Relaxed structures from a DFT study of the aqueous cleavage of the Si-O bond of Si(OSiH3)2(OH)-OSiH3 (a cluster model of SiO2) by water (helped by F⁻); 3 further explicit waters

They can include metastable forms and fragments. Learned potentials proposed many of the starting structures.

The reactants' complex (1 F, 18 H, 8 O and 4 Si atoms, charge -1, singlet), relaxed in B3LYP-D4 in a continuum of water:
31
pbc="F F F"
O -0.986 1.525 0.635
Si 0.373 0.678 0.83
O 0.12 -0.631 1.751
Si 0.584 -2.151 2.189
O 1.466 1.666 1.511
Si 2.974 1.892 2.134
O 0.975 0.151 -0.604
Si 2.033 0.601 -1.799
O -2.563 0.124 -2.4
F -3.108 0.329 0.196
O -2.555 -2.209 0.412
O -0.764 -1.97 -1.686
O -1.102 2.495 -2.113
H -1.873 1.031 0.474
H 1.871 -2.076 2.922
H 0.752 -3 0.988
H -0.461 -2.713 3.072
H 3.122 3.327 2.463
H 3.139 1.07 3.357
H 3.989 1.495 1.128
H 1.423 0.257 -3.102
H 3.297 -0.151 -1.624
H 2.303 2.055 -1.716
H -2.863 0.219 -1.461
H -1.919 -0.615 -2.344
H -2.823 -1.249 0.375
H -3.349 -2.702 0.158
H -1.373 -2.153 -0.929
H -0.105 -1.357 -1.315
H -1.59 1.673 -2.352
H -0.985 2.391 -1.15

The products' complex (1 F, 18 H, 8 O and 4 Si atoms, charge -1, singlet), relaxed in B3LYP-D4 in a continuum of water:
31
pbc="F F F"
O 1.552 0.064 0.62
Si 0.172 0.932 0.572
O -0.871 0.333 1.674
Si -2.117 0.726 2.679
O 0.554 2.454 1.009
Si 0.905 3.959 0.436
O -1.171 -2.65 -0.577
Si -2.509 -2.57 0.38
O -0.497 1.009 -0.902
F -0.697 -1.009 -2.403
O 3.24 0.629 -1.543
O 1.887 -1.603 -2.651
O 1.517 -2.496 -0.027
H 1.525 -0.927 0.444
H -2.573 -0.511 3.35
H -1.652 1.703 3.693
H -3.235 1.32 1.906
H -0.327 4.609 -0.07
H 1.463 4.751 1.556
H 1.9 3.867 -0.661
H -3.514 -3.584 -0.037
H -3.143 -1.23 0.309
H -2.101 -2.86 1.775
H -1.04 -1.999 -1.348
H -0.578 0.201 -1.503
H 1.77 -2.322 -0.965
H 2.713 0.518 -0.72
H 2.366 -0.786 -2.39
H 0.929 -1.354 -2.631
H 2.982 1.499 -1.884
H 0.549 -2.671 -0.091

An intermediate (1 F, 18 H, 8 O and 4 Si atoms, charge -1, singlet), relaxed in B3LYP-D4 in a continuum of water:
31
pbc="F F F"
O 1.282 -0.314 -1.511
Si 0.598 0.365 -0.167
O 1.465 0.685 1.222
Si 2.12 2.092 1.773
O -1.063 0.468 -0.045
Si -2.09 1.711 -0.379
O 0.779 1.979 -0.771
Si 1.382 2.669 -2.117
O 0.437 -1.414 0.581
F -1.034 -3.045 -0.624
O 1.089 -3.016 -2.132
O -0.898 -1.533 2.906
O -2.727 -2.835 1.347
H 1.277 -1.289 -1.648
H 3.168 2.618 0.866
H 1.09 3.136 1.994
H 2.751 1.772 3.078
H -3.459 1.21 -0.1
H -2.025 2.126 -1.802
H -1.834 2.888 0.486
H 0.668 2.232 -3.346
H 2.83 2.379 -2.296
H 1.219 4.14 -1.989
H -0.166 -2.059 0.073
H 0.05 -1.391 1.5
H 0.867 -3.069 -3.073
H 0.227 -3.135 -1.65
H -1.643 -1.998 2.445
H -1.259 -0.671 3.164
H -2.977 -3.72 1.65
H -2.125 -2.981 0.565

An intermediate (1 F, 18 H, 8 O and 4 Si atoms, charge -1, singlet), relaxed in B3LYP-D4 in a continuum of water:
31
pbc="F F F"
O 0.293 1.371 -0.404
Si -0.189 0.087 0.59
O -0.21 0.242 2.264
Si -1.411 0.495 3.353
O -1.859 0.621 0.462
Si -2.643 1.982 0.041
O 1.501 -0.468 0.683
Si 2.318 -0.961 2.014
O 2.832 -0.749 -1.649
F -0.5 -1.331 -4.003
O 0.709 -2.319 -2.208
O -0.616 -1.419 -0.068
O -0.223 1.333 -3.177
H 1.256 1.442 -0.477
H -2.469 -0.543 3.263
H -0.79 0.418 4.699
H -2.035 1.833 3.205
H -4.034 1.903 0.562
H -2.722 2.154 -1.434
H -2.017 3.208 0.608
H 1.611 -2.03 2.767
H 2.638 0.148 2.95
H 3.61 -1.525 1.538
H 2.754 0.082 -2.143
H 2.389 -0.575 -0.777
H 0.039 -1.787 -3.215
H 1.559 -1.807 -2.127
H 0.21 -2.057 -1.384
H -1.562 -1.452 -0.275
H -0.098 1.3 -2.205
H -0.343 0.404 -3.454

An intermediate (1 F, 18 H, 8 O and 4 Si atoms, charge -1, singlet), relaxed in B3LYP-D4 in a continuum of water:
31
pbc="F F F"
O 0.937 -0.604 0.501
Si -0.253 0.531 0.319
O -1.717 0.328 1.081
Si -2.41 0.97 2.431
O 0.394 1.598 1.493
Si 1.555 1.528 2.639
O -1.109 -0.651 -1.024
Si -2.669 -1.245 -0.845
O -0.169 1.631 -0.94
F 0.152 -1.51 -2.907
O 3.305 0.168 -0.924
O 1.104 -2.938 -0.928
O 1.528 0.751 -3.042
H 0.903 -1.462 0.012
H -2.566 2.439 2.305
H -3.748 0.345 2.555
H -1.615 0.663 3.644
H 1.444 2.749 3.477
H 1.4 0.342 3.52
H 2.917 1.492 2.045
H -3.671 -0.16 -0.831
H -2.799 -2.115 0.342
H -2.884 -2.071 -2.06
H -0.566 -0.99 -1.865
H 0.216 2.472 -0.649
H 0.948 1.207 -2.396
H 2.601 -0.092 -0.298
H 2.051 -3.119 -1.022
H 0.834 -2.507 -1.779
H 2.798 0.38 -1.74
H 1.091 -0.132 -3.118
